Relaxed surfaces of Ge2As2S7 (Pna21)

Miller indices refer to the conventional cell with roughly a = 17.5 Å, b = 6.8 Å, c = 12.3 Å. A slab's termination, or an adsorbate's site, needn't be the most stable one. Unless it was free, the lattice is the bulk crystal's, which may come from another functional.

A (001) slab (8 As, 8 Ge and 28 S atoms), relaxed in r2SCAN with the first 14 atoms held:
44
Lattice="6.7877 0 0 0 17.5333 0 0 0 23.4289" pbc="T T F"
S 5.865 0.975 9.246
S 4.316 9.741 9.246
S 2.466 5.693 9.281
S 0.927 14.459 9.281
S 2.682 2.194 10.02
S 6.051 4.482 10.009
S 0.712 10.961 10.02
S 4.131 13.248 10.009
S 6.783 7.727 10.324
S 3.398 16.494 10.324
S 0.9 5.357 13.105
S 4.295 5.474 13.105
S 2.494 14.124 13.105
S 5.887 14.24 13.105
S 4.285 3.395 6.948
S 5.897 12.161 6.948
S 0.9 3.29 6.952
S 2.493 12.056 6.952
Ge 5.979 3.002 8.355
Ge 2.589 3.675 8.37
Ge 4.203 11.768 8.355
Ge 0.805 12.442 8.37
As 3.666 0.572 8.764
As 0.274 6.105 8.777
As 6.516 9.338 8.764
As 3.12 14.872 8.777
Ge 5.983 5.076 14.517
Ge 2.591 5.752 14.518
Ge 4.199 13.843 14.517
Ge 0.803 14.519 14.518
As 3.661 2.647 14.911
As 0.271 8.175 14.917
As 6.521 11.413 14.911
As 3.123 16.942 14.917
S 5.859 3.049 15.399
S 2.469 7.777 15.406
S 4.322 11.816 15.399
S 0.924 16.544 15.406
S 2.671 4.267 16.167
S 6.074 6.554 16.173
S 0.722 13.033 16.167
S 4.107 15.32 16.173
S 3.396 1.029 16.465
S 6.785 9.796 16.465

A (100) slab (8 As, 8 Ge and 28 S atoms), relaxed in r2SCAN with the first 18 atoms held:
44
Lattice="6.7877 0 0 0 12.309 0 0 0 30.2877" pbc="T T F"
S 5.888 4.749 11.735
S 2.493 4.749 11.851
S 4.321 0.926 12.07
Ge 4.198 6.154 12.144
As 6.513 0.419 12.482
S 0.712 7.819 12.95
S 0.005 1.969 14.105
S 4.316 7.045 14.169
As 6.515 6.561 14.571
As 0.273 0.407 15.717
S 2.472 0.89 16.118
S 6.783 8.123 16.183
S 6.076 1.665 17.338
As 0.275 6.574 17.806
Ge 2.589 0 18.144
S 2.466 7.08 18.218
S 4.295 10.904 18.437
S 0.9 10.904 18.553
As 2.958 11.031 7.107
S 3.441 8.817 7.496
S 0.811 11.464 7.587
S 4.01 0.264 8.406
As 3.067 7.092 8.93
S 0.852 7.215 9.486
Ge 0.752 11.624 9.797
S 5.855 10.345 10.508
Ge 4.101 11.718 10.458
S 0.652 1.384 10.622
S 4.121 7.867 10.775
S 2.323 10.455 10.839
Ge 0.816 6.172 11.465
Ge 5.972 0.018 18.823
S 4.464 4.3 19.449
S 2.666 1.712 19.513
S 6.136 7.539 19.666
S 0.933 4.191 19.779
Ge 2.687 5.564 19.83
Ge 6.036 5.47 20.49
S 5.936 1.06 20.802
As 3.721 0.938 21.357
S 2.778 6.419 21.881
S 5.977 5.31 22.701
S 3.347 2.662 22.791
As 3.829 4.877 23.181

A (102) slab (16 As, 16 Ge and 56 S atoms), relaxed in r2SCAN with the first 51 atoms held:
88
Lattice="6.7877 0 0 0 37.1641 0 0 0 29.4832" pbc="T T F"
S 3.398 22.331 11.607
S 4.106 2.558 11.703
As 6.513 35.62 11.823
S 0.9 29.287 12.112
S 4.295 29.397 12.074
S 4.321 36.176 12.164
S 0.737 0.396 12.45
S 4.131 19.164 12.385
As 6.515 15.062 12.503
S 0.901 8.757 12.796
S 4.294 8.867 12.757
S 4.316 15.602 12.826
As 0.273 32.563 12.882
S 0.712 17.009 13.153
Ge 2.589 30.138 13.302
Ge 5.984 29.504 13.537
S 2.472 32.344 13.472
As 0.275 12.014 13.586
S 0.005 34.602 13.822
Ge 2.59 9.588 14.005
Ge 5.983 8.946 14.218
S 2.466 11.793 14.201
S 6.783 14.059 14.511
S 6.076 31.451 14.606
As 3.669 27.348 14.726
S 2.494 21.015 15.015
S 5.887 21.125 14.977
S 5.86 27.904 15.068
S 6.051 10.892 15.288
As 3.667 6.79 15.406
S 2.657 29.288 15.353
S 2.493 0.485 15.7
S 5.888 0.595 15.661
S 5.865 7.33 15.73
As 3.121 24.292 15.786
S 2.682 8.737 16.057
Ge 0.805 21.866 16.206
Ge 4.198 21.232 16.44
S 0.922 24.073 16.375
As 3.119 3.742 16.489
S 3.389 26.33 16.726
Ge 0.804 1.316 16.909
Ge 4.198 0.674 17.122
S 0.927 3.522 17.104
S 3.398 5.787 17.414
S 4.106 23.179 17.51
As 6.513 19.076 17.63
S 0.9 12.743 17.919
S 4.295 12.853 17.881
S 4.321 19.632 17.972
S 4.131 2.62 18.192
S 0.846 25.402 7.003
S 4.216 25.457 6.978
As 0.241 28.8 8.094
Ge 2.528 26.186 8.246
Ge 5.924 25.55 8.417
S 2.471 28.375 8.538
S 6.737 30.714 8.854
S 2.507 0.337 9.182
S 5.891 0.527 9.155
As 3.623 23.347 9.59
S 5.957 27.413 9.603
S 2.494 17.018 9.896
S 5.898 17.112 9.858
S 5.823 23.875 9.88
As 3.075 3.965 10.348
S 2.62 25.266 10.274
Ge 0.841 1.185 10.382
S 0.928 3.423 10.422
Ge 4.189 0.595 10.61
As 3.123 20.295 10.684
Ge 0.807 17.859 11.102
Ge 4.203 17.222 11.314
S 0.926 20.061 11.29
S 0.725 21.022 18.261
S 4.294 36.135 18.563
As 0.268 16.023 18.686
As 6.457 35.711 18.819
S 0.661 0.514 19.003
Ge 2.592 13.592 19.115
Ge 5.981 12.961 19.341
S 2.471 15.804 19.255
S 0.005 18.06 19.626
S 6.071 14.908 20.408
As 3.69 10.812 20.741
S 5.916 11.348 20.857
S 2.642 12.813 21.19
S 3.32 9.537 22.323

A (110) slab (16 As, 16 Ge and 56 S atoms), relaxed in r2SCAN with the first 26 atoms held:
88
Lattice="12.309 0 0 0 18.8013 0 0 0 26.5439" pbc="T T F"
Ge 6.154 11.393 11.098
S 1.665 16.914 11.222
S 7.045 13.324 11.719
S 10.904 8.579 11.836
Ge 0.011 18.263 11.843
S 7.808 0.054 12
S 0.89 5.741 12.423
Ge 6.154 1.411 12.598
S 4.749 10.504 12.582
S 0.926 1.298 12.686
S 7.08 7.701 13.176
Ge 0 7.588 13.264
S 10.904 17.296 13.28
S 7.045 3.258 13.439
S 1.654 8.945 13.862
S 4.749 0.42 14.026
Ge 6.165 9.537 14.019
S 0.89 14.476 14.143
S 7.819 10.886 14.64
Ge 0 16.408 14.765
As 0.419 0.891 14.879
S 7.08 16.432 14.906
S 10.904 7.245 14.96
S 1.654 17.814 15.236
As 0.419 10.094 15.391
Ge 6.165 18.357 15.519
S 11.81 2.053 7.427
S 6.451 4.905 7.528
S 5.272 3.226 7.692
S 0.928 17.19 7.74
S 12.163 11.511 7.831
Ge 7.362 11.06 8.213
S 8.384 13.106 8.533
S 7.185 0.078 8.572
Ge 0.226 0.304 8.584
S 10.952 10.1 8.708
S 1.607 4.794 9.086
S 5.212 11.504 9.134
S 1.604 14.16 9.11
Ge 6.396 2.018 9.265
As 0.2 3.059 9.441
S 1.815 1.482 9.612
As 0.336 15.966 9.603
As 12.197 12.797 9.696
As 6.858 14.316 9.664
As 6.543 5.147 9.786
S 1.577 8.001 9.811
S 7.961 3.38 10.06
S 8.138 6.72 10.063
S 8.274 16.064 10.131
S 10.949 18.681 10.136
As 0.255 6.207 10.24
Ge 0.035 9.496 10.388
As 6.672 17.634 10.44
S 7.927 10.013 10.714
S 4.829 1.752 10.853
As 6.619 8.131 10.972
S 1.093 11.337 11.009
As 6.552 2.82 15.643
S 1.951 2.36 15.659
S 4.735 9.205 15.7
S 1.952 11.726 15.731
S 7.87 0.97 15.981
As 0.378 13.326 16.041
As 6.58 12.082 16.145
S 1.658 5.595 16.281
As 0.352 3.751 16.446
S 8.144 13.662 16.533
S 10.97 16.163 16.541
S 8.042 4.245 16.579
S 7.808 7.587 16.576
Ge 12.299 6.996 16.711
As 6.424 5.795 16.831
As 6.651 15.364 16.89
S 0.926 8.931 17.278
Ge 6.224 8.93 17.354
S 5.008 18.168 17.367
S 1.634 14.415 17.614
Ge 0.292 16.099 18.048
S 7.011 10.869 18.05
S 7.989 16.511 18.303
S 10.955 6.375 18.366
S 0.566 3.263 18.646
Ge 6.982 18.532 18.587
S 5.075 7.7 18.89
S 6.289 6.05 19.089
S 0.444 17.306 19.659
Ge 11.573 4.692 19.755
